Relaxed structures: W3Rh on amorphous Al2O3

The learned potential PET-MAD made the oxide and the electrode by melting and quenching. DFT then relaxed the atoms toward forces of 0.1 eV/Å.

A periodic stack of oxide and electrode (Al58O87Rh20W59), relaxed in r2SCAN:
224
Lattice="10.5 0 0 0 10.5 0 0 0 27.6301" pbc="T T T"
O 4.202 10.129 0.116
O 8.733 2.184 0.21
O 0.473 6.657 0.214
Al 1.388 2.841 0.323
O 3.17 2.451 0.545
Al 4.478 1.229 0.639
O 0.005 3.937 0.733
O 6.24 6.453 0.692
Al 8.095 9.875 0.723
O 8.547 8.086 0.947
O 1.632 9.313 1.043
Al 4.754 5.565 1.12
O 0.849 1.357 1.369
O 3.108 6.15 1.385
Al 10.1 5.484 1.469
Al 7.03 7.624 1.711
O 6.476 9.224 1.733
Al 8.602 2.162 1.984
O 8.082 0.483 2.134
O 5.327 1.295 2.2
O 7.277 3.269 2.436
O 5.293 4.861 2.611
O 8.886 5.432 2.809
O 0.67 5.977 2.816
Al 1.665 9.368 2.766
Al 2.341 6.314 2.956
Al 6.401 10.483 2.961
Al 0.687 1.199 3.121
Al 7.178 5.008 3.063
O 9.838 2.415 3.237
O 6.833 6.884 3.286
O 0.035 9.972 3.347
O 2.375 0.336 3.449
Al 5.89 2.543 3.382
O 2.346 7.97 3.622
O 2.976 5.116 4.058
O 6.7 1.232 4.307
Al 4.746 4.84 4.335
Al 9.991 5.953 4.268
O 5.593 9.339 4.295
O 4.578 3.042 4.504
O 6.582 4.428 4.634
Al 6.038 7.639 4.65
O 0.997 1.799 4.948
Al 10.166 2.932 4.914
O 10.454 7.639 4.92
Al 10.098 9.408 4.982
O 0.461 4.504 5.058
Al 2.216 0.585 5.21
O 4.897 6.41 5.272
Al 1.879 8.058 5.415
O 8.732 5.554 5.486
Al 2.095 4.844 5.588
O 8.664 2.685 5.805
O 1.229 9.69 5.752
O 8.716 10.24 5.751
O 3.821 0.89 5.887
Al 7.477 1.243 5.894
Al 4.862 9.934 5.856
O 7.079 7.878 6.038
Al 7.547 4.087 6.062
O 3.653 8.632 6.069
Al 4.481 2.557 6.246
O 2.226 6.508 6.189
O 3.196 3.834 6.557
O 6.305 2.64 6.679
Al 8.156 6.637 6.711
Al 3.937 6.95 6.783
O 6.362 10.392 6.768
Al 7.806 9.262 7.007
O 7.269 5.246 7.384
O 9.01 7.946 7.53
W 3.293 4.045 8.665
Rh 3.607 9.187 8.668
W 5.976 2.428 8.915
Rh 1.358 7.345 9.031
W 6.468 5.316 9.223
W 6.152 10.447 9.211
W 3.506 1.403 9.348
W 1.16 9.909 9.311
W 8.682 0.804 9.439
Rh 8.766 3.433 9.388
Rh 0.825 4.52 9.41
W 4.246 6.498 9.36
W 9.117 8.781 9.451
W 0.694 1.95 9.578
W 9.433 6.19 9.859
W 6.711 7.571 10.435
W 4.825 3.807 10.814
W 4.145 9.153 11.046
Rh 2.585 5.956 11.057
W 2.133 3.327 11.335
W 1.173 8.293 11.341
W 7.266 2.124 11.45
W 7.713 4.961 11.477
W 4.59 1.229 11.634
W 9.756 0.07 11.735
W 1.876 0.689 11.698
W 9.909 2.767 11.725
W 7.079 9.96 11.657
W 9.075 7.756 11.915
Rh 0.118 5.344 11.961
W 5.164 6.205 11.955
W 3.382 4.441 13.256
W 2.66 7.152 13.347
W 5.398 8.393 13.334
W 6.026 3.599 13.405
W 2.986 9.731 13.506
Rh 7.358 6.474 13.712
W 8.459 1.328 13.845
W 8.716 3.941 13.831
Rh 5.965 0.701 13.865
Rh 0.335 8.875 13.871
W 0.853 3.696 14.019
W 8.078 9.148 14.025
Rh 0.73 1.123 14.086
W 9.977 6.408 14.144
W 3.435 1.996 14.209
Rh 4.893 6.032 14.667
Rh 2.262 5.531 15.462
Rh 3.627 8.04 15.66
Rh 6.386 7.998 15.722
W 6.716 2.639 15.819
W 4.28 3.877 15.845
W 4.772 10.245 15.799
W 7.543 5.147 15.975
W 2.069 10.352 16.033
W 9.927 10.288 16.099
W 1.056 7.714 16.188
W 9.394 2.492 16.269
W 1.615 2.693 16.329
W 8.847 7.751 16.284
W 7.435 0.032 16.432
W 10.307 5.069 16.426
Rh 3.995 1.647 17.186
W 4.389 6.28 17.414
W 5.634 8.887 17.912
W 5.692 3.887 17.981
Rh 3.05 4.107 18.132
Rh 1.703 6.302 18.147
Rh 6.929 6.497 18.104
W 3.018 8.858 18.144
W 1.604 0.952 18.263
W 0.339 8.991 18.271
W 6.59 1.537 18.39
W 8.429 3.744 18.393
Rh 9.359 1.101 18.525
W 9.543 6.615 18.522
W 0.467 3.801 18.622
W 8.237 9.251 18.655
Rh 4.05 0.208 19.326
O 5.909 0.995 20.154
O 1.574 4.866 20.366
Al 6.261 5.032 20.405
O 9.354 6.602 20.585
O 7.752 9.161 20.848
O 6.444 6.741 21.025
O 4.747 4.233 21.185
Al 0.283 5.765 21.261
Al 6.515 10.346 21.318
Al 3.11 4.949 21.357
Al 8.065 7.475 21.42
O 7.166 3.84 21.461
Al 8.906 3.35 21.56
O 3.598 6.62 21.896
Al 5.089 7.536 21.96
O 5.091 9.382 22.04
Al 5.691 2.909 22.177
O 0.926 7.026 22.331
O 10.017 4.566 22.37
O 6.549 1.092 22.591
O 4.141 1.942 22.587
O 8.993 2.006 22.595
O 2.269 4.683 22.927
Al 4.351 0.195 23.082
O 8.569 7.341 23.147
Al 2.442 6.462 23.445
O 5.896 7.04 23.435
O 2.596 0.327 23.602
Al 8.04 1.115 23.728
Al 2.756 2.176 23.738
Al 10.299 7.321 23.708
O 5.717 3.678 23.849
O 1.111 2.658 23.904
Al 0.571 4.392 23.873
Al 5.575 5.406 24.217
O 2.925 8.165 24.173
O 0.174 8.952 24.313
Al 1.834 9.527 24.521
O 7.623 9.617 24.482
O 0.805 6.069 24.571
Al 7.28 7.601 24.584
O 5 0.389 24.717
O 3.935 5.903 24.681
O 9.492 0.77 24.828
Al 5.359 2.196 24.996
O 7.1 1.76 25.091
Al 0.016 2.113 25.153
O 3.638 2.745 25.175
Al 4.149 7.527 25.331
O 9.92 3.756 25.406
O 6.817 5.97 25.369
Al 9.301 9.588 25.378
O 5.685 8.338 25.648
Al 6.233 10.007 25.626
O 8.828 7.796 25.712
O 1.81 9.875 26.247
O 0.881 1.762 26.618
O 7.388 3.749 26.72
Al 3.749 3.483 26.799
O 3.133 7.481 26.818
Al 7.215 1.969 26.868
O 5.363 2.124 26.932
Al 9.162 3.87 27.038
O 2.21 4.413 27.025
Al 6.783 5.326 26.988
O 7.079 0.106 27.071
O 4.925 4.752 27.217
O 9.659 9.895 27.196
Al 9.392 7.245 27.262
Al 2.111 6.118 27.427
Al 2.877 9.136 27.442
Al 0.728 0.185 27.567
O 8.709 5.609 27.615

A periodic stack of oxide and electrode (Al58O87Rh20W59), relaxed in r2SCAN:
224
Lattice="10.5 0 0 0 10.5 0 0 0 27.5973" pbc="T T T"
O 2.217 1.567 0.27
Al 8.319 1.206 0.407
O 7.117 2.497 0.39
O 6.822 7.578 0.679
O 2.009 9.538 0.925
O 0.063 3.189 0.965
Al 2.046 7.753 1.107
O 4.975 3.5 1.235
Al 6.653 4.263 1.229
Al 0.09 9.714 1.213
Al 1.335 4.594 1.349
O 3.982 7.84 1.294
O 9.008 0.245 1.734
Al 2.301 0.604 1.715
O 0.261 8.043 1.849
O 2.123 6.207 2.002
O 10.268 5.25 2.131
Al 9.492 3.693 2.24
O 6.193 5.612 2.402
Al 7.012 7.169 2.445
O 7.771 3.86 2.523
O 0.813 0.377 2.581
Al 3.934 3.102 2.602
O 2.39 3.885 2.617
O 3.576 1.306 2.864
Al 10.298 6.774 2.984
Al 4.219 7.768 3.04
Al 9.769 0.797 3.272
O 8.549 7.134 3.321
O 5.921 8.247 3.325
O 9.684 2.547 3.564
Al 2.362 5.397 3.705
Al 6.56 4.464 3.907
O 3.428 9.123 3.9
O 4.841 3.73 4.008
O 3.841 6.39 4.12
Al 3.973 0.308 4.285
O 0.971 6.374 4.311
O 9.21 10.375 4.572
O 5.735 0.219 4.75
O 9.008 5.063 4.949
O 7.186 3.027 4.954
Al 8.938 3.367 4.984
O 6.562 5.932 5.013
Al 6.135 8.986 4.956
O 2.311 4.103 5.118
Al 8.266 6.664 5.146
Al 4.94 6.361 5.61
O 7.584 8.404 5.633
Al 6.34 1.675 5.729
Al 3.965 3.72 5.676
Al 3.173 8.797 5.771
Al 9.177 9.191 5.816
O 3.161 0.075 5.864
O 9.753 7.503 5.904
O 4.851 8.128 5.898
O 4.672 2.158 6.146
O 10.086 2.675 6.132
Al 0.791 6.679 6.075
Al 1.135 3.584 6.395
O 2.046 7.787 6.525
O 4.421 5.086 6.63
O 7.559 1.226 6.898
Al 9.359 1.383 7.145
O 2.267 2.473 7.15
O 0.835 5.193 7.076
O 9.93 10.186 7.053
Al 3.532 1.164 7.269
W 7.262 1.301 9.03
Rh 3.96 4.819 9.118
W 1.04 4.928 9.143
Rh 1.796 7.916 9.091
W 10.012 10.008 9.082
W 1.858 2.464 9.23
W 4.587 7.312 9.45
W 7.491 9.107 9.429
W 4.848 9.946 9.36
W 9.784 7.303 9.486
W 9.753 2.223 9.586
Rh 7.115 6.519 9.553
W 2.29 10.454 9.594
W 4.683 2.111 9.668
W 6.755 3.802 9.757
W 9.162 4.937 10.333
Rh 0.571 8.927 11.246
Rh 3.102 3.697 11.299
W 3.242 8.511 11.316
W 8.551 10.384 11.332
W 1.17 6.325 11.365
W 6.014 0.331 11.546
W 6.157 8.125 11.539
W 0.583 0.986 11.601
W 4.495 5.775 11.608
W 3.434 0.987 11.698
W 8.234 2.741 11.663
W 0.605 3.629 11.672
Rh 7.103 5.519 11.935
W 8.824 7.545 11.894
Rh 5.58 2.95 12.065
W 9.634 4.998 13.24
Rh 4.72 9.344 13.442
Rh 2.019 2.342 13.536
W 3.13 7.14 13.474
Rh 1.801 4.967 13.584
W 0.493 7.53 13.585
Rh 9.851 9.928 13.56
W 2.167 10.026 13.627
W 7.072 1.289 13.759
W 9.768 2.154 13.76
W 7.409 9.058 13.83
W 7.101 4.047 13.948
Rh 5.692 6.857 13.889
W 4.286 4.136 14.022
Rh 4.465 1.399 14.116
W 8.213 6.51 14.679
W 0.799 0.713 15.555
W 8.482 0.419 15.819
W 0.798 3.395 15.769
W 0.181 5.875 15.794
W 4.441 8.085 15.823
W 5.832 0.018 15.887
W 8.669 3.696 15.892
W 3.266 5.691 15.855
W 9.605 8.455 15.925
W 1.781 8.384 15.958
W 3.283 2.625 16.054
Rh 6.164 2.639 16.094
W 6.185 5.455 16.127
Rh 3.281 0.045 16.409
W 7.049 8.3 16.652
W 9.662 1.897 17.594
W 8.586 6.176 17.553
W 4.673 4.222 17.753
W 0.072 9.869 17.826
Rh 1.955 4.665 17.863
Rh 1.764 1.794 17.96
W 0.667 7.12 18.073
W 3.263 7.069 18.2
W 4.952 9.275 18.2
W 7.255 1.075 18.28
W 4.796 1.512 18.313
W 7.47 3.704 18.268
Rh 6 6.586 18.457
W 10.078 4.26 18.562
Rh 8.609 8.519 18.639
W 2.472 9.483 18.695
Rh 3.63 5.198 19.761
O 7.504 0.842 20.314
O 4.887 1.825 20.428
Al 3.438 0.639 20.553
Al 8.97 2.396 20.649
O 10.389 3.587 20.579
O 7.843 8.638 20.584
O 2.101 9.938 20.712
O 9.91 0.871 21.121
Al 8.573 10.085 21.243
O 2.608 2.122 21.341
Al 7.362 7.132 21.273
Al 6.123 0.822 21.496
Al 1.301 3.324 21.612
O 4.716 10.17 21.569
O 4.358 4.548 21.704
Al 0.696 10.295 21.651
O 5.564 7.263 21.752
Al 4.242 2.783 21.894
O 7.272 5.345 21.874
O 9.982 9.081 22.077
Al 5.585 5.589 22.306
Al 4.709 8.654 22.406
O 8.362 2.759 22.477
O 1.864 4.763 22.501
O 7.473 0.078 22.58
O 5.73 2.089 22.715
Al 8.272 4.447 23.023
O 8.018 7.471 23
O 0.593 2.809 23.187
O 1.279 0.033 23.327
Al 3.373 4.742 23.506
Al 9.49 8.294 23.534
O 3.28 8.512 23.485
Al 7.896 1.398 23.665
O 3.703 3.02 23.652
O 9.751 5.223 23.734
O 5.653 8.931 23.899
O 5 5.483 23.968
Al 0.833 4.392 24.052
Al 0.577 1.429 24.197
Al 1.799 9.105 24.209
Al 5.093 2.176 24.433
Al 7.078 8.095 24.376
O 9.415 0.869 24.488
O 0.451 8.004 24.553
O 7.553 4.485 24.702
O 2.278 5.227 24.853
O 8.529 8.962 24.921
Al 4.208 9.304 24.925
O 4.289 0.624 24.96
O 6.683 1.349 24.991
Al 9.144 4.874 25.436
O 1.6 1.693 25.568
Al 5.896 5.146 25.582
O 6.733 6.886 25.585
O 10.473 3.783 25.692
O 2.57 9.566 25.719
O 5.211 3.43 25.854
Al 9.133 10.342 26.017
Al 5.987 0.183 26.26
Al 0.174 7.662 26.328
Al 2.948 0.786 26.371
O 9.339 6.414 26.434
O 5.191 9.026 26.412
Al 2.713 5.62 26.515
O 4.439 6.152 26.656
O 9.786 1.291 27.003
Al 0.742 2.568 26.998
Al 7.682 6.672 27.036
O 1.679 7.057 27.035
O 7.582 10.445 26.976
O 10.142 9.179 27.053
O 4.747 1.006 27.292
O 7.034 5.056 27.279
Al 5.419 2.587 27.397
O 2.042 4.287 27.387
Al 5.078 7.623 27.509

A periodic stack of oxide and electrode (Al58O87Rh20W59), relaxed in r2SCAN:
224
Lattice="10.5 0 0 0 10.5 0 0 0 27.9675" pbc="T T T"
O 0.711 0.715 0.127
O 8.497 8.263 0.071
O 5.794 7.355 0.217
O 6.077 0.039 0.312
Al 6.71 8.832 0.251
O 9.025 2.713 0.414
Al 6.601 5.838 0.408
Al 9.485 6.917 0.661
Al 2.238 1.12 1.058
Al 9.871 1.427 1.073
O 5.177 5.008 1.348
Al 3.558 5.956 1.292
Al 1.858 8.521 1.264
O 8.093 6.068 1.498
O 2.579 2.626 1.747
O 0.463 7.371 1.655
Al 6.748 0.552 1.884
O 8.519 0.686 2.112
O 3.207 7.633 2.089
O 2.087 10.091 2.107
O 5.916 2.001 2.286
O 2.325 5.153 2.305
O 6.667 9.274 2.283
O 0.351 1.477 2.601
Al 5.511 3.648 2.594
Al 0.979 6.088 2.946
Al 8.104 5.637 3.214
Al 2.486 3.396 3.271
O 9.899 5.388 3.384
O 6.871 4.355 3.533
Al 9.393 1.238 3.556
Al 1.47 0.32 3.691
O 4.209 3.787 3.813
Al 3.174 8.089 3.819
Al 6.643 8.565 3.861
O 8.878 2.815 4.074
O 7.533 7.051 4.126
O 2.452 1.677 4.242
O 1.619 7.126 4.27
O 4.912 8.189 4.358
O 1.314 4.08 4.494
O 10.275 10.472 4.502
Al 10.022 4.043 4.707
O 2.503 9.528 4.659
O 7.554 9.796 4.972
Al 7.429 3.513 5.108
O 5.101 1.009 5.51
Al 4.418 4.368 5.491
O 8.529 4.956 5.476
Al 3.5 1.607 5.636
O 3.955 5.998 5.636
O 9.543 7.791 5.629
Al 9.277 9.57 5.665
Al 0.716 7.135 5.823
Al 8.108 6.673 5.902
Al 6.652 0.526 6.005
Al 4.849 7.387 5.979
O 7.724 1.957 6.126
O 10.399 2.962 6.225
O 6.002 3.955 6.19
O 3.222 3.284 6.271
Al 1.495 3.843 6.376
Al 2.613 9.459 6.442
O 6.523 7.349 6.487
O 0.781 5.546 6.577
O 2.61 0.647 6.888
O 1.255 8.44 6.884
O 3.993 8.528 7.018
O 9.418 0.095 7.148
Al 9.222 1.997 7.216
O 6.654 10.013 7.489
Al 6.639 8.156 8.091
W 6.287 3.922 8.278
W 0.599 5.3 8.642
W 3.095 1.038 8.856
Rh 8.845 7.386 8.915
W 0.722 8.158 8.873
W 0.166 0.346 9.131
W 5.572 0.328 9.113
W 8.193 10.216 9.074
W 3.885 8.595 9.195
W 2.735 3.795 9.304
W 8.509 4.971 9.263
W 4.907 5.737 9.491
W 10.47 2.962 9.65
W 7.733 2.31 9.831
W 2.269 6.572 10.146
W 5 2.746 10.208
W 6.302 8.647 10.648
W 1.958 1.585 11.044
W 1.635 9.374 10.979
W 6.753 5.071 11.121
W 9.256 8.829 11.176
W 9.891 6.191 11.267
W 4.237 10.478 11.307
W 9.565 0.958 11.363
Rh 1.278 4.375 11.519
Rh 6.83 0.615 11.678
W 3.896 4.792 11.675
Rh 9.034 3.68 11.827
W 4.162 7.586 11.816
Rh 7.272 7.149 12.453
W 6.185 3.13 12.695
Rh 3.473 2.363 12.84
W 1.585 7.272 12.785
Rh 3.001 9.691 13.321
W 0.284 10.238 13.338
W 0.572 2.408 13.531
Rh 5.565 8.93 13.516
W 8.128 9.667 13.476
Rh 8.316 1.778 13.72
W 9.572 7.359 13.726
W 10.441 4.926 13.824
W 5.317 5.682 13.808
Rh 2.554 4.763 13.957
W 7.822 4.903 14.013
W 5.345 0.929 14.115
W 3.548 7.418 14.622
W 2.431 1.113 14.9
Rh 7.179 7.611 15.092
W 4.478 3.311 15.196
W 1.385 8.902 15.262
W 9.902 0.757 15.681
Rh 9.47 3.379 15.718
W 6.96 2.538 15.88
W 1.096 6.206 15.86
W 4.13 9.685 15.932
W 6.994 10.307 15.896
W 9.517 8.661 16.07
Rh 3.595 5.435 16.248
W 1.677 3.18 16.296
W 6.388 5.2 16.307
W 8.971 5.968 16.322
Rh 5.086 7.495 16.98
W 4.282 1.53 17.165
W 1.596 0.191 17.357
W 2.368 7.928 17.486
W 7.501 7.659 17.753
W 4.822 3.934 17.984
W 10.419 4.4 18.021
Rh 8.608 10.025 17.989
W 7.824 4.025 18.113
Rh 5.86 9.776 18.105
Rh 7.087 1.661 18.213
W 9.932 1.863 18.183
Rh 0.072 6.932 18.26
Rh 2.349 4.996 18.487
W 2.107 2.298 18.654
W 3.451 9.86 18.831
W 3.937 6.682 19.078
Rh 6.465 5.96 19.183
O 9.909 1.042 20.422
Al 8.785 9.969 20.462
O 10.441 9.109 20.75
Al 8.467 2.241 20.76
O 2.893 10.152 20.911
Al 0.946 0.128 21.009
O 1.7 1.978 21.061
O 3.67 6.709 21.063
O 7.152 3.451 21.247
O 6.935 6.093 21.218
O 7.686 0.658 21.347
O 5.112 1.347 21.369
O 3.931 3.537 21.423
Al 3.747 8.532 21.378
O 5.515 8.957 21.371
Al 3.369 1.555 21.567
O 9.5 3.483 21.62
O 8.194 8.594 21.737
Al 5.585 3.022 21.795
Al 3.207 5.113 21.806
Al 9.805 7.859 21.818
Al 6.15 0.049 21.932
Al 6.678 7.68 21.878
Al 0.685 3.207 21.966
Al 8.152 4.874 21.973
O 9.546 6.111 21.982
O 1.479 4.827 22.199
O 1.054 10.347 22.799
O 0.541 7.66 23.123
O 3.296 8.27 23.088
Al 0.38 5.886 23.159
O 3.263 1.34 23.35
O 3.867 5.429 23.423
O 0.723 2.578 23.626
O 5.57 2.995 23.572
O 6.058 7.506 23.56
O 5.829 0.049 23.655
O 7.726 5.051 23.685
Al 1.716 8.838 23.707
Al 1.636 0.999 24.054
Al 4.275 7.058 24.194
Al 4.768 1.548 24.333
Al 4.756 4.291 24.521
Al 6.933 6.295 24.564
O 0.159 5.216 24.776
O 1.96 9.92 25.059
Al 0.351 3.31 25.246
Al 5.653 9.574 25.174
O 5.408 5.734 25.283
O 2.232 6.97 25.312
O 3.941 2.996 25.402
O 8.375 6.974 25.402
O 4.44 8.305 25.547
O 4.916 0.555 25.794
O 1.302 1.65 25.769
O 9.205 3.541 25.856
Al 9.115 5.387 25.939
O 9.989 9.538 26.045
Al 8.621 8.557 26.25
O 6.983 9.173 26.228
O 1.625 4.02 26.444
Al 1.439 5.786 26.438
Al 2.669 2.591 26.519
Al 0.979 10.256 26.543
Al 3.094 7.852 26.585
O 6.389 2.564 27.102
O 7.623 5.048 27.119
Al 7.964 3.251 27.155
O 10.288 6.116 27.212
Al 5.258 1.299 27.34
O 2.079 8.976 27.538
O 3.433 1.461 27.673
O 2.833 6.376 27.67

A periodic stack of oxide and electrode (Al58O87Rh20W59), relaxed in r2SCAN:
224
Lattice="10.5 0 0 0 10.5 0 0 0 27.2997" pbc="T T T"
Al 5.057 4.796 0.519
Al 7.81 6.286 0.503
O 8.379 2.284 0.573
O 5.559 3.017 0.565
O 6.022 6.219 0.759
O 3.344 4.97 1.008
O 3.828 8.147 1.041
O 4.748 0.396 1.1
Al 2.191 7.303 1.308
Al 3.101 9.864 1.336
Al 0.944 1.805 1.401
O 0.803 6.009 1.42
O 6.888 8.602 1.454
Al 8.639 0.69 1.628
Al 7.043 2.802 1.583
O 1.72 3.224 1.946
O 8.669 6.766 1.921
Al 5.346 7.699 1.931
O 1.581 8.893 1.971
O 2.318 0.837 2.06
O 9.257 9.641 2.336
O 7.07 1.181 2.462
O 10.057 1.542 2.468
O 6.906 4.241 2.475
Al 2.219 4.865 2.526
Al 5.49 0.393 2.738
Al 8.2 8.288 2.67
Al 10.002 6.011 2.915
O 2.796 6.61 2.977
O 5.087 9.213 3.089
Al 2.863 2.221 3.173
Al 0.293 9.158 3.178
O 5.73 6.771 3.449
O 3.484 3.896 3.497
O 4.448 1.433 3.729
O 0.754 4.978 3.734
O 10.132 7.621 3.726
Al 6.782 5.339 3.823
Al 10.475 1.466 4.164
O 8.478 5.725 4.246
O 7.636 8.302 4.359
O 1.632 2.014 4.5
Al 3.219 7.088 4.631
Al 5.868 8.622 4.602
O 0.172 10.258 4.581
Al 4.129 4.178 5.087
O 6.203 10.415 5.126
O 9.087 1.928 5.178
O 5.864 4.579 5.232
Al 8.958 7.221 5.153
Al 1.151 5.069 5.432
O 1.962 8.018 5.443
Al 4.834 1.209 5.517
O 2.971 5.493 5.535
O 4.424 8.111 5.514
Al 7.58 0.953 5.725
O 3.768 2.718 6.029
O 10.386 6.171 6.036
O 3.367 0.27 6.108
O 6.343 2.126 6.115
Al 2.23 1.753 6.225
O 9.6 8.478 6.266
Al 10.275 10.149 6.389
O 0.81 3.711 6.469
Al 3.103 9.04 6.623
Al 0.692 7.719 6.705
O 0.565 1.276 6.833
Al 9.833 2.655 6.786
Al 6.607 3.772 6.792
O 8.594 0.221 6.979
O 8.456 3.805 7.003
O 1.21 9.432 7.258
Rh 7.666 8.584 7.918
W 9.706 5.574 8.011
W 3.884 5.726 8.198
W 7.339 6.169 8.246
W 1.274 4.119 8.589
W 3.452 2.94 8.934
W 1.598 6.715 8.907
W 5.712 9.832 8.994
W 8.732 0.567 9.081
Rh 6.007 1.834 9.136
W 0.795 1.616 9.172
W 8.575 3.388 9.261
W 5.804 4.385 9.341
W 1.15 9.562 9.383
W 3.506 8.438 9.512
W 9.641 7.691 9.556
W 5.662 7.192 9.941
Rh 3.315 0.692 10.045
W 3.218 5.219 10.544
Rh 7.601 8.985 10.575
W 7.958 5.813 10.75
W 0.052 5.064 10.879
Rh 9.846 2.203 11.205
W 7.432 1.19 11.251
Rh 1.923 2.863 11.297
W 9.996 10.063 11.268
W 4.745 2.828 11.373
W 1.337 7.462 11.421
W 5.241 9.972 11.49
W 5.508 5.164 12.066
W 3.918 7.488 12.062
W 2.389 9.815 12.128
Rh 7.861 3.679 12.161
Rh 9.165 7.494 12.151
W 6.538 7.597 12.675
W 3.392 1.482 13.177
W 2.669 5.008 13.163
W 7.75 9.747 13.237
W 10.437 3.712 13.303
Rh 6.001 1.554 13.46
W 0.803 1.26 13.554
Rh 0.286 6.253 13.617
Rh 0.229 9.137 13.557
Rh 8.8 1.536 13.744
W 4.659 9.51 14.044
W 7.338 5.579 14.143
W 2.325 7.791 14.152
W 4.71 6.516 14.385
W 4.86 3.713 14.607
W 8.821 7.701 14.769
W 2.184 3.101 15.119
W 7.605 3.233 15.164
W 2.115 10.167 15.459
W 7.002 0.425 15.64
W 9.563 10.153 15.603
Rh 10.26 4.829 15.686
W 6.414 8.188 15.68
W 4.422 1.07 15.858
W 2.516 5.679 15.91
W 10.409 2.098 16.162
W 0.536 7.791 16.225
W 5.548 5.452 16.588
W 3.874 8.225 16.631
W 8.239 6.039 16.864
W 6.31 2.658 17.315
W 3.867 3.408 17.261
Rh 2.173 1.473 17.352
Rh 8.824 3.556 17.493
W 8.34 8.724 17.46
Rh 1.312 3.958 17.609
Rh 8.366 0.925 17.785
Rh 5.882 10.093 17.81
W 0.083 6.02 18.091
W 0.314 10.242 18.058
Rh 3.538 6.028 18.208
W 5.965 7.472 18.221
W 1.783 8.194 18.378
W 3.507 10.264 18.387
Rh 6.812 4.953 18.745
O 9.775 6.132 19.909
O 0.256 0.445 20.038
Al 10.079 7.887 20.165
O 3.215 0.281 20.389
O 8.033 1.735 20.684
Al 1.593 9.972 20.728
O 1.35 8.146 20.776
Al 9.72 1.592 20.892
Al 9.411 4.76 20.936
O 10.42 3.273 21.017
O 7.625 4.456 20.98
O 5.228 2.781 21.202
Al 3.861 1.625 21.32
O 9.046 8.436 21.394
Al 6.977 2.816 21.478
O 6.404 7.234 21.611
O 2.859 3.047 21.708
O 1.091 5.621 21.703
Al 1.358 3.888 21.893
Al 2.246 6.971 21.966
O 3.669 5.711 22.068
Al 4.382 4.07 22.229
O 3.678 8.181 22.163
Al 7.609 8.449 22.325
Al 7.417 5.838 22.387
O 9.762 0.949 22.535
O 1.668 10.233 22.54
O 9.17 5.448 22.578
Al 4.912 6.908 22.573
O 4.276 0.713 22.842
O 5.956 4.93 22.844
Al 3.318 9.697 22.988
O 7.12 9.928 23.01
O 6.934 2.097 23.244
Al 8.153 0.751 23.352
Al 0.217 5.816 23.462
O 0.916 4.112 23.585
O 1.437 7.188 23.665
O 7.685 7.238 23.67
Al 0.341 0.335 23.828
Al 5.285 1.724 23.938
O 4.543 3.335 23.925
O 5.131 6.7 24.38
O 3.39 9.029 24.623
O 1.265 1.673 24.683
Al 5.37 4.863 24.651
O 9.12 0.579 24.828
Al 0.58 3.264 25.038
O 10.047 5.8 25.129
Al 6.713 7.228 25.133
Al 1.778 8.184 25.137
O 0.926 9.738 25.153
O 9.356 3.092 25.449
O 7.008 5.168 25.402
O 5.072 0.933 25.567
Al 8.7 4.728 25.631
Al 4.434 9.705 25.854
O 5.944 8.839 25.974
Al 1.685 0.674 26.111
O 4.395 4.638 26.144
Al 9.092 1.442 26.393
O 1.246 4.294 26.36
O 7.915 7.494 26.495
O 1.569 7.23 26.662
O 2.966 2.241 26.815
O 2.951 10.139 26.84
Al 2.868 4.006 26.862
Al 0.34 5.824 26.869
O 0.334 1.25 27.148
Al 7.325 9.053 27.086
Al 4.591 1.67 27.17
O 9.086 5.175 27.296
O 8.297 10.464 27.276
